Relaxed point defects in Cu2MoO4 (Fddd)

Each is one defect in a periodic cell, named by the atoms that it adds and removes. Nearby atoms may have rearranged, and its site needn't be the most stable one. Unless it was free, the lattice is the bulk crystal's, which may come from another functional.

N in place of one O atom (Cu20Mo10NO39, charge -1), loosely relaxed in r2SCAN:
70
Lattice="0 0 9.9495 -8.9169 -4.63 4.9747 4.4584 -9.26 4.9747" pbc="T T T"
O -2.403 -2.429 2.35
Cu -1.177 -1.089 2.445
Cu 0.992 -3.365 2.546
O -0.083 -6.688 4.844
O -2.167 -4.799 4.846
Cu 1.177 -7.984 4.936
Cu -3.393 -3.478 4.967
Cu -5.6 -5.814 5.092
O 0.124 -2.47 5.14
Cu -1.145 -1.178 5.074
O -6.817 -4.479 5.153
O 2.089 -4.487 5.162
Mo 1.091 -3.491 6.229
Mo -3.353 -8.144 6.282
O -4.316 -9.239 7.272
O 0.045 -4.472 7.274
O -2.391 -7.155 7.416
Cu -1.168 -5.811 7.441
Cu 1.214 -8.173 7.55
O 2.375 -6.8 7.551
Cu -3.333 -3.49 7.568
O -2.127 -2.141 7.642
O -0.061 -9.445 7.684
O -6.629 -6.737 7.653
O -4.578 -4.797 7.671
O -0.084 -0.183 7.669
Mo -5.615 -5.765 8.736
Mo -1.137 -1.138 8.726
Mo -1.096 -10.404 8.754
O -2.116 -9.383 9.783
O -4.648 -6.783 9.824
O -6.594 -4.735 9.791
O -0.194 -2.135 9.848
O -0.145 -11.397 9.878
Cu -3.393 -8.096 9.892
Cu 1.042 -3.451 9.875
O -4.335 -11.743 10.067
Cu -5.6 -10.447 10.109
Cu -1.012 -5.67 10.058
O -2.318 -4.415 10.138
O 2.047 -9.153 10.166
O 0.178 -7.028 10.182
O -4.395 -2.525 10.15
Mo -3.35 -12.711 11.183
Mo -3.357 -3.476 11.227
Mo 1.142 -8.071 11.251
O -2.326 -11.702 12.22
O -4.348 -13.709 12.256
O 0.101 -9.013 12.35
O -6.83 -7.131 12.29
O 2.226 -7.136 12.285
O -4.305 -4.536 12.292
Cu -1.176 -10.305 12.386
Cu -5.537 -5.864 12.407
O -4.527 -9.436 12.509
Cu -3.246 -8.175 12.505
O -0.205 -4.719 12.611
O -2.082 -6.804 12.655
Mo -5.581 -10.377 13.643
Mo -1.133 -5.755 13.715
O -6.618 -9.345 14.694
N -4.599 -11.348 14.755
O 2.324 -9.378 14.75
Cu -3.349 -12.635 14.875
Cu -1.195 -10.486 15.005
O -2.29 -9.048 15.127
O -4.363 -7.122 15.188
Cu -5.075 -10.92 16.562
Cu -3.358 -12.696 17.469
O -2.054 -11.433 17.625

N in place of one O atom (Cu20Mo10NO39, charge +1), loosely relaxed in r2SCAN:
70
Lattice="0 0 9.9495 -8.9169 -4.63 4.9747 4.4584 -9.26 4.9747" pbc="T T T"
O -2.434 -2.464 2.351
Cu -1.205 -1.137 2.402
Cu 1.029 -3.356 2.594
O -2.185 -4.766 4.76
Cu 1.194 -7.914 4.915
O -0.074 -6.623 4.877
Cu -3.37 -3.406 4.924
Cu -1.201 -1.281 5.035
Cu -5.591 -5.84 5.104
O 0.118 -2.529 5.093
O -6.791 -4.491 5.225
O 2.122 -4.51 5.248
Mo -3.297 -8.136 6.201
Mo 1.081 -3.485 6.248
O -4.212 -9.272 7.204
O -2.37 -7.119 7.325
O 0.042 -4.431 7.329
Cu -1.174 -5.764 7.422
O -0.08 -9.438 7.641
Cu 1.248 -8.2 7.59
O 2.456 -6.861 7.62
Cu -3.31 -3.483 7.559
O -2.131 -2.108 7.633
O -6.586 -6.731 7.657
O -4.548 -4.8 7.655
O -0.052 -0.208 7.682
Mo -1.111 -10.379 8.738
Mo -5.6 -5.728 8.737
Mo -1.145 -1.118 8.733
O 2.241 -4.677 9.63
O -2.138 -9.337 9.745
O -6.623 -4.668 9.719
O -0.165 -11.351 9.889
Cu -3.368 -8.012 9.907
O -4.653 -6.721 9.874
Cu 1.016 -3.404 9.915
O -0.248 -2.11 9.903
O -4.321 -11.771 10.087
O 2.024 -9.214 10.066
O 0.21 -7.06 10.111
Cu -1.065 -5.768 10.072
O -4.365 -2.526 10.083
Cu -5.594 -10.49 10.193
O -2.341 -4.485 10.182
Mo -3.367 -12.746 11.23
Mo 1.127 -8.15 11.172
Mo -3.386 -3.49 11.211
O 0.049 -9.074 12.23
O 2.248 -7.263 12.231
O -4.38 -13.756 12.27
O -2.392 -11.74 12.326
Cu -1.222 -10.358 12.345
O -6.877 -7.083 12.294
O -4.379 -4.482 12.292
Cu -5.642 -5.771 12.393
O -4.472 -9.489 12.597
Cu -3.175 -8.239 12.573
O -2.034 -6.826 12.638
O -0.163 -4.723 12.578
Mo -5.574 -10.381 13.71
Mo -1.112 -5.735 13.687
O 2.316 -9.322 14.725
Cu -3.368 -12.554 14.885
N -4.651 -11.287 14.972
Cu -1.128 -10.449 14.979
O -2.226 -9.008 15.02
O -4.357 -7.163 15.115
Cu -5.173 -10.844 16.783
Cu -3.28 -12.771 17.534
O -2.06 -11.432 17.627

N in place of one O atom (Cu48Mo24NO95, atomic moments summing to 1 μB), relaxed in r2SCAN:
168
Lattice="0 -9.26 9.9495 -13.3753 4.63 0 0 -13.8899 -4.9747" pbc="T T T"
Cu -9.979 -10.399 -4.924
Mo -12.227 -8.12 -3.748
O -6.791 -11.711 -2.652
O -13.204 -9.155 -2.69
O -11.217 -7.136 -2.671
O -8.775 -4.471 -2.689
Cu -1.086 -15.084 -2.612
O -4.339 -9.056 -2.646
O -2.343 -7.057 -2.649
Cu -10.005 -5.793 -2.604
Cu -5.566 -10.381 -2.542
Cu -3.208 -12.819 -2.404
O -0.041 -9.454 -2.353
Cu -7.778 -8.113 -2.436
Cu -12.143 -3.549 -2.406
O -4.522 -14.067 -2.329
O -1.994 -11.489 -2.332
O -11.01 -11.411 -2.328
O -9.008 -9.439 -2.337
O -6.554 -6.784 -2.332
Mo -5.562 -15.026 -1.262
Mo -10.042 -10.387 -1.252
Mo -5.585 -5.759 -1.255
Mo -10.02 -1.126 -1.265
Mo -1.098 -10.385 -1.222
O -4.614 -16.051 -0.166
O -6.564 -13.997 -0.219
O -11.049 -9.339 -0.242
O -2.171 -9.349 -0.244
O -6.6 -4.743 -0.217
O -8.996 -2.051 -0.151
O -0.143 -2.148 -0.176
O -11.065 -0.159 -0.208
O -2.093 -0.133 -0.211
Cu -7.82 -12.692 -0.087
O -9.079 -11.381 -0.134
Cu -12.239 -7.96 -0.059
O -4.628 -6.73 -0.12
Cu -7.773 -3.378 -0.097
Cu -12.312 1.141 -0.087
Cu -1.175 -15.161 0.02
Cu -10.004 -15.081 0.047
N -0.122 -11.302 -0.019
Cu -3.393 -8.049 -0.046
Cu -9.992 -5.804 0.035
O -2.425 -13.853 0.097
O -13.249 -11.785 0.149
Cu -5.524 -10.416 0.077
O -8.793 -7.155 0.149
Cu -1.086 -5.821 0.064
O -11.111 -4.381 0.113
O -4.31 -2.493 0.13
Cu -5.545 -1.169 0.069
O -8.757 2.158 0.138
O -11.261 -13.78 0.155
O -4.274 -11.722 0.178
O -6.776 -9.111 0.169
O -2.334 -4.507 0.157
O -13.234 -2.52 0.191
O -6.749 0.178 0.181
Mo -12.25 -12.776 1.231
Mo -3.289 -12.774 1.211
Mo -7.791 -8.13 1.24
Mo -12.172 -3.494 1.223
Mo -3.333 -3.497 1.219
Mo -7.767 1.175 1.236
Cu -0.614 -10.848 1.822
O -2.155 -11.852 2.22
O -6.76 -16.342 2.296
O -13.241 -13.756 2.327
O -4.296 -13.693 2.35
O -11.245 -11.782 2.3
O -8.767 -9.151 2.314
O -6.828 -7.105 2.322
O -13.071 -4.631 2.253
O -4.352 -4.466 2.301
O -11.235 -2.467 2.325
O -2.338 -2.5 2.296
O -8.775 0.184 2.307
Cu -5.531 -15.018 2.421
Cu -9.982 -10.493 2.403
Cu -5.581 -5.793 2.426
Cu -9.997 -1.145 2.407
Cu -1.079 -19.722 2.46
Cu -3.308 -17.359 2.533
Cu -7.772 -12.729 2.529
Cu -7.769 -3.457 2.528
Cu -12.24 1.159 2.537
O -4.542 -18.681 2.622
O -2.061 -16.053 2.639
O -10.989 -16.046 2.625
O -9 -14.055 2.624
O -6.545 -11.405 2.627
O -4.581 -9.397 2.633
Cu -12.12 -8.186 2.559
Cu -3.389 -8.04 2.552
O -2.11 -6.762 2.625
O -8.996 -4.783 2.636
O -0.098 -4.79 2.643
O -6.554 -2.12 2.62
O -0.009 -14.116 2.669
O -10.9 -6.849 2.666
Mo -5.529 -19.668 3.721
Mo -1.062 -15.068 3.727
Mo -9.998 -15.045 3.706
Mo -5.555 -10.412 3.712
Mo -9.967 -5.786 3.73
Mo -1.107 -5.781 3.713
O -4.533 -20.627 4.83
O -6.54 -18.674 4.784
O -0.109 -16.064 4.843
O -9.007 -16.035 4.794
O -10.986 -14.045 4.784
O -2.065 -14.044 4.769
O -4.547 -11.415 4.771
O -6.55 -9.43 4.803
O -0.128 -6.803 4.785
O -8.968 -6.74 4.845
O -11.008 -4.795 4.769
O -2.102 -4.772 4.779
Cu -3.283 -21.929 4.922
Cu -7.773 -17.354 4.886
Cu -12.215 -12.723 4.936
Cu -3.304 -12.729 4.852
Cu -7.751 -8.079 4.929
Cu -12.234 -3.465 4.854
Cu -3.334 -3.447 4.884
Cu -5.526 -15.026 5.041
Cu -1.142 -10.478 4.99
Cu -10 -10.413 5.033
Cu -5.536 -5.808 5.035
Cu -1.079 -19.688 5.143
O -11.232 -18.357 5.102
O -13.217 -16.377 5.123
O -4.297 -16.354 5.119
O -6.764 -13.709 5.127
O -8.769 -11.736 5.103
O -11.231 -9.088 5.136
O -2.343 -9.137 5.083
O -13.248 -7.123 5.068
O -4.295 -7.12 5.109
O -6.758 -4.479 5.143
O -8.744 -2.487 5.108
O -2.309 -18.357 5.191
Mo -3.32 -17.339 6.231
Mo -7.78 -12.723 6.195
Mo -12.245 -8.078 6.183
Mo -3.31 -8.131 6.185
Mo -7.75 -3.466 6.205
O -11.26 -7.05 7.239
O -6.814 -11.713 7.29
O -13.223 -9.07 7.283
O -4.315 -9.108 7.267
O -2.316 -7.144 7.272
O -8.742 -4.452 7.296
Cu -1.094 -15.01 7.391
Cu -5.558 -10.414 7.394
Cu -9.999 -5.754 7.368
Cu -3.32 -12.734 7.505
Cu -7.771 -8.099 7.521
Cu -12.23 -3.47 7.506
O -4.565 -14.044 7.617
O -10.961 -11.442 7.615
O -2.093 -11.408 7.595
O -9.048 -9.38 7.592
O -0.084 -9.427 7.599
O -6.509 -6.808 7.634
Mo -1.103 -10.403 8.672

Hf in place of one Mo atom (Cu20HfMo9O40, charge -2), loosely relaxed in r2SCAN:
70
Lattice="0 0 9.9495 -8.9169 -4.63 4.9747 4.4584 -9.26 4.9747" pbc="T T T"
O -2.367 -2.45 2.2
Cu -1.156 -1.129 2.392
Cu 0.962 -3.336 2.554
O -0.025 -6.65 4.848
O -2.264 -4.945 4.789
Cu 1.259 -7.93 4.933
Cu -3.625 -3.742 4.914
Cu -0.899 -0.933 4.915
O -6.788 -4.501 4.96
Cu -5.555 -5.79 5.085
O 0.161 -2.414 5.078
O 2.122 -4.43 5.258
Mo 1.082 -3.392 6.239
Mo -3.312 -8.137 6.258
O -4.267 -9.168 7.333
O -2.29 -7.145 7.329
O 0.013 -4.364 7.278
Cu -1.168 -5.726 7.404
Cu 1.266 -8.232 7.531
Cu -3.38 -3.456 7.511
O -0.009 -9.519 7.614
O -6.573 -6.798 7.608
O 2.31 -6.751 7.649
O -4.526 -4.853 7.635
O -2.179 -2.106 7.583
O -0.155 -0.14 7.675
Mo -1.076 -10.427 8.713
Mo -5.572 -5.816 8.704
Mo -1.174 -1.151 8.697
O -6.565 -4.798 9.744
O -0.146 -11.468 9.812
O -1.991 -9.329 9.776
O -4.608 -6.84 9.794
O -0.223 -2.209 9.767
O -4.365 -11.695 9.907
Cu -3.308 -8.094 9.885
Cu 1.073 -3.465 9.884
Cu -5.595 -10.394 10.039
Cu -1.119 -5.775 10.017
O 2.194 -8.996 10.083
O 0.191 -7.013 10.108
O -2.442 -4.551 10.124
O -4.409 -2.538 10.067
Hf -3.349 -12.723 11.212
Mo 1.157 -8.061 11.173
Mo -3.407 -3.486 11.174
O 0.128 -9.114 12.148
O 2.106 -7.11 12.336
O -6.89 -7.009 12.317
O -4.383 -4.407 12.341
Cu -1.13 -10.391 12.352
O -4.389 -13.726 12.512
O -2.333 -11.708 12.514
Cu -3.144 -8.305 12.491
Cu -5.743 -5.609 12.509
O -4.581 -9.404 12.603
O -1.961 -6.929 12.606
O -0.244 -4.684 12.628
Mo -5.582 -10.391 13.69
Mo -1.122 -5.803 13.69
Cu -3.376 -12.747 14.312
O -4.588 -11.388 14.751
O -6.566 -9.371 14.767
O 2.289 -9.419 14.761
Cu -1.235 -10.522 14.888
O -2.34 -9.087 15.066
O -4.357 -7.127 15.206
Cu -5.42 -10.567 17.449
O -2.138 -11.375 17.624
Cu -3.46 -12.626 18.083

Hf in place of one Mo atom (Cu20HfMo9O40, atomic moments summing to 2 μB), loosely relaxed in r2SCAN:
70
Lattice="0 0 9.9495 -8.9169 -4.63 4.9747 4.4584 -9.26 4.9747" pbc="T T T"
O -2.34 -2.456 2.243
Cu -1.126 -1.122 2.435
Cu 1.089 -3.435 2.533
O -0.021 -6.699 4.827
O -2.184 -4.888 4.796
Cu 1.266 -7.977 4.94
O -6.824 -4.515 4.924
Cu -3.495 -3.634 4.912
Cu -5.603 -5.817 5.012
Cu -1.066 -1.103 5.02
O 0.111 -2.486 5.074
O 2.122 -4.474 5.217
Mo -3.335 -8.115 6.23
Mo 1.088 -3.442 6.214
O -4.324 -9.105 7.323
O -2.295 -7.143 7.29
O 0.064 -4.4 7.304
Cu -1.134 -5.754 7.396
Cu 1.255 -8.223 7.544
Cu -3.383 -3.448 7.544
O -6.544 -6.796 7.58
O 2.334 -6.763 7.594
O -4.531 -4.85 7.611
O -0.016 -9.51 7.651
O -2.185 -2.093 7.654
O -0.128 -0.15 7.68
Mo -1.08 -10.436 8.724
Mo -5.556 -5.819 8.685
Mo -1.142 -1.151 8.735
O -6.58 -4.806 9.728
O -4.316 -11.704 9.829
O -0.161 -11.466 9.838
O -2.015 -9.376 9.798
O -4.588 -6.835 9.767
Cu 1.149 -3.45 9.832
O -0.17 -2.213 9.771
Cu -3.297 -8.102 9.862
Cu -5.563 -10.424 9.982
Cu -1.148 -5.809 10.023
O 2.153 -9.045 10.11
O 0.158 -7.059 10.101
O -2.426 -4.536 10.141
O -4.37 -2.515 10.076
Hf -3.333 -12.725 11.203
Mo 1.123 -8.076 11.185
Mo -3.38 -3.476 11.193
O 0.113 -9.091 12.219
O 2.088 -7.09 12.308
O -6.857 -7.047 12.256
O -4.373 -4.415 12.334
Cu -1.135 -10.389 12.397
Cu -5.698 -5.658 12.397
O -4.364 -13.714 12.537
O -2.318 -11.729 12.514
O -4.559 -9.435 12.539
Cu -3.199 -8.239 12.497
O -2.011 -6.874 12.619
O -0.167 -4.736 12.601
Mo -5.563 -10.405 13.636
Mo -1.092 -5.797 13.685
Cu -3.389 -12.775 14.207
O -4.575 -11.407 14.71
O -6.517 -9.384 14.733
O 2.384 -9.405 14.843
Cu -1.182 -10.483 14.964
O -2.35 -9.098 15.076
O -4.344 -7.11 15.134
Cu -5.581 -10.41 17.351
O -2.135 -11.403 17.621
Cu -3.428 -12.655 18.152

Hf in place of one Mo atom (Cu20HfMo9O40, charge -1, atomic moments summing to 1 μB), loosely relaxed in r2SCAN:
70
Lattice="0 0 9.9495 -8.9169 -4.63 4.9747 4.4584 -9.26 4.9747" pbc="T T T"
O -2.361 -2.444 2.208
Cu -1.148 -1.121 2.405
Cu 0.967 -3.344 2.547
O -0.023 -6.658 4.849
O -2.258 -4.942 4.799
Cu 1.26 -7.938 4.932
O -6.802 -4.5 4.947
Cu -3.612 -3.73 4.909
Cu -0.926 -0.957 4.955
Cu -5.564 -5.788 5.064
O 0.169 -2.411 5.081
O 2.129 -4.442 5.273
Mo -3.317 -8.128 6.246
Mo 1.086 -3.398 6.241
O -4.273 -9.154 7.329
O -2.296 -7.14 7.315
O 0.009 -4.356 7.281
Cu -1.183 -5.712 7.402
Cu 1.267 -8.229 7.541
Cu -3.382 -3.465 7.52
O -6.58 -6.793 7.6
O 2.342 -6.766 7.608
O -4.536 -4.856 7.617
O -2.192 -2.109 7.637
O -0.003 -9.515 7.665
O -0.158 -0.138 7.685
Mo -1.082 -10.428 8.737
Mo -5.573 -5.818 8.692
Mo -1.172 -1.151 8.725
O -6.567 -4.787 9.732
O -0.176 -11.481 9.844
O -2.007 -9.344 9.8
O -4.613 -6.836 9.783
O -0.213 -2.199 9.789
O -4.351 -11.703 9.85
Cu -3.31 -8.09 9.881
Cu 1.071 -3.473 9.864
Cu -5.59 -10.407 10.013
Cu -1.133 -5.787 10.028
O 2.201 -8.985 10.08
O 0.185 -7.022 10.121
O -2.451 -4.556 10.145
O -4.404 -2.534 10.072
Hf -3.353 -12.718 11.198
Mo 1.157 -8.064 11.179
Mo -3.405 -3.481 11.188
O 0.142 -9.127 12.156
O 2.104 -7.107 12.346
O -6.883 -7.019 12.322
Cu -1.125 -10.402 12.357
O -4.386 -4.396 12.361
O -4.384 -13.709 12.517
O -2.344 -11.709 12.514
Cu -3.137 -8.303 12.498
Cu -5.728 -5.624 12.469
O -4.558 -9.428 12.573
O -1.965 -6.921 12.61
O -0.241 -4.686 12.634
Mo -5.572 -10.399 13.658
Mo -1.12 -5.802 13.696
Cu -3.368 -12.738 14.245
O -4.582 -11.393 14.737
O -6.569 -9.379 14.717
O 2.323 -9.406 14.805
Cu -1.22 -10.508 14.922
O -2.341 -9.084 15.056
O -4.364 -7.126 15.19
Cu -5.46 -10.522 17.396
O -2.148 -11.371 17.635
Cu -3.46 -12.63 18.109

Ta in place of one Mo atom (Cu20Mo9O40Ta, charge +1), relaxed in r2SCAN:
70
Lattice="0 0 9.9495 -8.9169 -4.63 4.9747 4.4584 -9.26 4.9747" pbc="T T T"
O -2.24 -2.31 2.239
Cu -1.103 -0.916 2.445
Cu 1.128 -3.687 2.537
O -0.113 -6.849 4.808
O -2.132 -4.891 4.782
Cu -3.48 -3.673 4.827
O -6.88 -4.464 4.969
Cu -5.543 -5.675 5.066
O 0.101 -2.41 5.131
Cu -1.076 -1.034 5.111
Mo -3.282 -7.982 6.24
Mo 1.138 -3.322 6.243
O -2.218 -6.972 7.225
O -4.201 -8.947 7.431
Cu -1.111 -5.556 7.414
O 0.168 -4.265 7.41
O -0.155 -9.579 7.498
Cu 1.109 -8.274 7.491
O -4.627 -4.951 7.544
Cu -3.36 -3.649 7.521
O 2.21 -6.847 7.637
O -0.161 -0.326 7.566
O -6.617 -6.946 7.654
O -2.208 -2.261 7.681
Mo -1.123 -10.513 8.679
Mo -5.602 -5.923 8.682
Mo -1.153 -1.275 8.706
O -6.597 -4.905 9.746
O -0.101 -11.476 9.752
O -2.046 -9.447 9.754
Cu -3.434 -8.28 9.818
O -4.589 -6.88 9.772
Cu 1.051 -3.611 9.826
O -0.159 -2.263 9.784
O -4.356 -11.626 10.075
Cu -5.494 -10.238 10.085
O 0.165 -6.99 10.15
Cu -0.996 -5.597 10.092
O -4.322 -2.389 10.125
O 2.055 -9.066 10.167
O -6.81 -9.001 10.172
O -2.363 -4.403 10.156
Ta -3.284 -12.623 11.184
Mo 1.172 -7.961 11.235
Mo -3.301 -3.335 11.217
O -2.118 -11.595 12.154
O 2.259 -6.96 12.199
O -6.739 -6.916 12.204
Cu -1.051 -10.171 12.369
Cu -5.617 -5.498 12.368
O -4.269 -4.266 12.405
O -4.256 -13.542 12.532
O -4.553 -9.646 12.51
O 0.203 -8.856 12.451
Cu -3.21 -8.416 12.508
O -0.183 -4.945 12.51
O -2.164 -6.943 12.655
Mo -5.61 -10.539 13.64
Mo -1.145 -5.911 13.667
Cu -3.594 -13.054 14.51
O -4.679 -11.577 14.729
O -6.51 -9.441 14.705
O 2.357 -9.498 14.769
Cu 1.009 -8.28 14.777
Cu -1.01 -10.24 15.038
O -2.356 -9.015 15.071
O -4.34 -7.021 15.156
Cu -5.488 -10.229 17.384
O -2.176 -11.535 17.644
Cu -3.28 -12.984 17.698

Ta in place of one Mo atom (Cu20Mo9O40Ta, atomic moments summing to 1 μB), loosely relaxed in r2SCAN:
70
Lattice="0 0 9.9495 -8.9169 -4.63 4.9747 4.4584 -9.26 4.9747" pbc="T T T"
O -2.241 -2.329 2.231
Cu 1.136 -3.68 2.537
Cu -1.109 -0.928 2.453
O -0.109 -6.831 4.813
O -2.12 -4.859 4.794
Cu -3.476 -3.654 4.853
Cu -5.564 -5.705 5.042
O -6.887 -4.485 4.982
O 0.09 -2.435 5.144
Cu -1.099 -1.072 5.09
O 2.083 -4.415 5.172
Mo -3.286 -7.995 6.233
Mo 1.136 -3.36 6.235
O -2.232 -6.985 7.229
O -4.214 -8.962 7.408
Cu -1.132 -5.562 7.419
O 0.162 -4.289 7.405
O -0.148 -9.554 7.51
Cu 1.109 -8.246 7.497
Cu -3.378 -3.606 7.509
O -4.625 -4.923 7.576
O -0.124 -0.321 7.551
O -6.616 -6.929 7.674
O 2.215 -6.82 7.67
O -2.211 -2.224 7.667
Mo -1.119 -10.496 8.677
Mo -5.601 -5.902 8.7
Mo -1.141 -1.248 8.689
O -0.091 -11.456 9.747
O -2.043 -9.428 9.748
O -4.581 -6.863 9.779
O -6.593 -4.889 9.777
O -0.166 -2.245 9.774
Cu -3.436 -8.268 9.851
Cu 1.045 -3.589 9.854
Cu -5.529 -10.293 10.038
O -4.375 -11.663 10.087
O 2.048 -9.086 10.14
O 0.164 -7.002 10.15
Cu -0.994 -5.611 10.071
O -2.364 -4.422 10.139
O -4.327 -2.404 10.12
Ta -3.293 -12.646 11.196
Mo 1.171 -7.984 11.222
Mo -3.299 -3.354 11.203
O -2.132 -11.609 12.162
O -6.716 -6.975 12.193
O 2.266 -6.994 12.191
Cu -1.052 -10.19 12.37
O 0.19 -8.874 12.422
Cu -5.584 -5.562 12.368
O -4.268 -4.299 12.372
O -4.26 -13.565 12.548
O -4.565 -9.604 12.543
Cu -3.245 -8.353 12.492
O -0.17 -4.934 12.529
O -2.179 -6.896 12.657
Mo -5.606 -10.51 13.668
Mo -1.145 -5.888 13.677
Cu -3.587 -13.034 14.56
O -4.653 -11.543 14.749
O 2.378 -9.459 14.744
O -6.509 -9.413 14.734
Cu 1.035 -8.241 14.8
Cu -1.008 -10.248 15.005
O -2.353 -9.025 15.071
O -4.346 -7.035 15.144
Cu -5.482 -10.256 17.38
O -2.161 -11.521 17.628
Cu -3.23 -12.994 17.66

Ta in place of one Mo atom (Cu48Mo23O96Ta, charge -1), relaxed in r2SCAN:
168
Lattice="0 -9.26 9.9495 -13.3753 4.63 0 0 -13.8899 -4.9747" pbc="T T T"
Cu -10.004 -10.434 -4.919
Ta -12.263 -8.104 -3.735
O -8.791 -4.454 -2.665
O -6.795 -11.753 -2.643
O -13.284 -9.114 -2.562
O -4.372 -9.075 -2.637
O -11.245 -7.085 -2.568
O -2.383 -7.086 -2.638
Cu -1.143 -15.049 -2.539
Cu -5.598 -10.402 -2.534
Cu -10.021 -5.77 -2.542
Cu -3.293 -12.768 -2.432
Cu -7.82 -8.094 -2.447
Cu -12.228 -3.497 -2.433
O -4.548 -14.07 -2.332
O -10.986 -11.446 -2.319
O -2.133 -11.386 -2.305
O -9 -9.456 -2.319
O -0.144 -9.388 -2.308
O -6.587 -6.775 -2.335
Mo -5.551 -15.054 -1.253
Mo -10.012 -10.432 -1.242
Mo -1.124 -10.401 -1.234
Mo -5.595 -5.79 -1.246
Mo -10.033 -1.156 -1.246
O -4.564 -16.041 -0.159
O -6.552 -14.048 -0.19
O -0.127 -11.405 -0.166
O -11.01 -9.423 -0.182
Cu -12.248 -8.093 -0.218
O -4.609 -6.79 -0.163
O -6.596 -4.799 -0.171
O -9.056 -2.157 -0.154
O -0.177 -2.191 -0.178
O -11.036 -0.15 -0.184
O -2.164 -0.191 -0.189
Cu -7.786 -12.729 -0.085
O -9.031 -11.418 -0.139
O -2.12 -9.412 -0.144
Cu -3.381 -8.115 -0.071
Cu -7.857 -3.509 -0.07
Cu -12.287 1.154 -0.075
Cu -1.061 -15.006 0.041
Cu -10.058 -5.82 0.034
Cu -10.011 -15.043 0.083
Cu -5.554 -10.411 0.082
Cu -1.086 -5.785 0.074
O -4.335 -2.506 0.143
Cu -5.539 -1.16 0.068
O -11.251 -13.73 0.17
O -2.342 -13.73 0.207
O -13.232 -11.727 0.157
O -4.332 -11.74 0.167
O -6.797 -9.102 0.186
O -8.792 -7.112 0.175
O -11.261 -4.474 0.204
O -2.354 -4.501 0.168
O -13.234 -2.476 0.166
O -6.785 0.149 0.17
O -8.771 2.141 0.168
Mo -12.251 -12.728 1.241
Mo -3.347 -3.494 1.237
Mo -7.785 1.143 1.247
Mo -3.35 -12.731 1.263
Mo -7.804 -8.106 1.254
Mo -12.261 -3.473 1.265
O -6.813 -16.369 2.323
O -13.252 -13.723 2.31
O -4.356 -13.72 2.341
O -11.274 -11.729 2.333
O -2.366 -11.728 2.344
O -8.803 -9.098 2.332
O -6.818 -7.111 2.344
O -13.267 -4.464 2.337
O -4.344 -4.478 2.326
O -11.276 -2.467 2.341
O -2.357 -2.49 2.306
O -8.783 0.147 2.322
Cu -5.605 -15.027 2.437
Cu -10.063 -10.392 2.425
Cu -1.136 -10.405 2.436
Cu -5.599 -5.778 2.435
Cu -10.048 -1.143 2.436
Cu -1.093 -19.688 2.451
Cu -3.305 -17.395 2.545
Cu -7.775 -12.75 2.538
Cu -12.262 -8.086 2.479
Cu -3.31 -8.12 2.547
Cu -7.771 -3.488 2.546
Cu -12.237 1.146 2.539
O -4.569 -18.687 2.648
O -2.099 -16.05 2.644
O -9.03 -14.056 2.616
O -0.114 -14.042 2.643
O -6.557 -11.415 2.648
O -11.033 -6.766 2.645
O -6.539 -2.165 2.643
O -11.034 -16.036 2.657
O -4.57 -9.418 2.655
O -2.085 -6.791 2.656
O -9.029 -4.786 2.663
O -0.103 -4.796 2.653
Mo -5.574 -19.678 3.723
Mo -10.027 -15.033 3.718
Mo -1.112 -15.041 3.717
Mo -5.571 -10.413 3.729
Mo -10.038 -5.78 3.731
Mo -1.094 -5.791 3.734
O -4.587 -20.665 4.816
O -6.588 -18.686 4.786
O -9.026 -16.021 4.795
O -0.135 -16.042 4.807
O -11 -14.006 4.785
O -2.116 -14.045 4.787
O -4.586 -11.406 4.818
O -6.573 -9.415 4.798
O -9.054 -6.793 4.805
O -0.108 -6.776 4.828
O -11.02 -4.781 4.814
O -2.092 -4.782 4.796
Cu -7.859 -17.4 4.895
Cu -12.289 -12.742 4.898
Cu -3.358 -12.732 4.894
Cu -7.833 -8.12 4.892
Cu -3.302 -3.444 4.893
Cu -1.15 -19.689 5.03
O -13.278 -16.355 5.036
Cu -10.016 -10.413 5.044
Cu -5.54 -5.774 5.047
Cu -12.235 -3.45 4.993
O -11.245 -18.394 5.056
O -4.346 -16.367 5.132
Cu -5.584 -15.052 5.053
O -6.794 -13.714 5.139
O -8.768 -11.716 5.129
Cu -1.074 -10.39 5.053
O -11.267 -9.112 5.14
O -2.335 -9.096 5.137
O -13.245 -7.104 5.125
O -4.322 -7.106 5.116
O -6.788 -4.468 5.138
O -8.775 -2.471 5.121
O -2.368 -18.362 5.17
Mo -3.364 -17.354 6.231
Mo -7.791 -12.718 6.217
Mo -12.266 -8.109 6.209
Mo -3.338 -8.1 6.208
Mo -7.796 -3.474 6.208
O -6.806 -11.727 7.311
O -13.265 -9.101 7.29
O -4.339 -9.089 7.289
O -11.276 -7.112 7.284
O -2.349 -7.098 7.279
O -8.802 -4.471 7.268
Cu -1.149 -15.027 7.408
Cu -5.578 -10.402 7.409
Cu -10.074 -5.761 7.422
Cu -3.351 -12.745 7.511
Cu -7.785 -8.113 7.51
O -4.596 -14.053 7.629
O -11.012 -11.42 7.62
O -2.122 -11.419 7.583
O -9.029 -9.425 7.628
O -0.146 -9.43 7.629
O -6.555 -6.789 7.612
Cu -12.291 -3.465 7.681
Mo -1.147 -10.433 8.692
Cu -3.345 -8.088 9.875
